Relaxed structures: Im-3m Fe(100) on I4/mmm Sr2TiO4(001)

2 cells of Fe(100) on 1 of Sr2TiO4(001), with [011] along [010]; the film is strained by −3.9% and −3.9% in the plane and +4.3% along its normal. The learned potential PET-MAD placed the film on the substrate, for up to three pairs of terminations. DFT then relaxed up to 6 Å on each side of the interface, with the rest of the substrate held and the rest of the film rigid, and the same atoms of each slab alone.

The interface (Fe18O12Sr6Ti3), relaxed in r2SCAN+rVV10:
39
Lattice="3.8813 0 0 0 3.8813 0 0 0 44.8" pbc="T T F"
O 3.874 3.88 7.114
Sr 1.946 1.946 7.28
Ti 0.002 0.004 9.053
O 1.937 0.001 9.067
O 3.878 1.942 9.065
Sr 1.942 1.944 10.912
O 3.876 0.001 11.067
O 1.941 1.941 13.38
Sr 0 0 13.538
O 1.941 0 15.369
O 0 1.941 15.369
Ti 1.941 1.941 15.369
Sr 0 0 17.2
O 1.941 1.941 17.359
O 3.88 0.002 19.665
Sr 1.94 1.941 19.824
Ti 3.879 0 21.623
O 1.94 0.001 21.652
O 3.88 1.942 21.652
Sr 1.938 1.937 23.411
O 0 0.006 23.676
Fe 0.002 0.01 25.655
Fe 1.952 1.965 26.2
Fe 1.961 0.029 27.537
Fe 0.017 1.972 27.537
Fe 0.019 0.031 29.066
Fe 1.959 1.971 29.058
Fe 1.959 0.031 30.578
Fe 0.018 1.972 30.578
Fe 0.018 0.031 32.097
Fe 1.959 1.971 32.097
Fe 1.959 0.031 33.585
Fe 0.018 1.971 33.585
Fe 0.018 0.031 35.074
Fe 1.959 1.971 35.074
Fe 1.959 0.031 36.562
Fe 0.018 1.971 36.562
Fe 0.018 0.031 38.05
Fe 1.959 1.971 38.05

The strained slab of Im-3m Fe(100) alone (Fe18), relaxed in r2SCAN+rVV10:
18
Lattice="3.8813 0 0 0 3.8813 0 0 0 25.6" pbc="T T F"
Fe 0.002 0.033 6.825
Fe 1.942 1.973 6.825
Fe 1.942 0.033 8.3
Fe 0.001 1.974 8.3
Fe 0.001 0.033 9.805
Fe 1.942 1.974 9.805
Fe 1.942 0.033 11.31
Fe 0.001 1.974 11.31
Fe 0.001 0.033 12.8
Fe 1.942 1.974 12.8
Fe 1.942 0.033 14.288
Fe 0.001 1.974 14.288
Fe 0.001 0.033 15.777
Fe 1.942 1.974 15.777
Fe 1.942 0.033 17.265
Fe 0.001 1.974 17.265
Fe 0.001 0.033 18.753
Fe 1.942 1.974 18.753
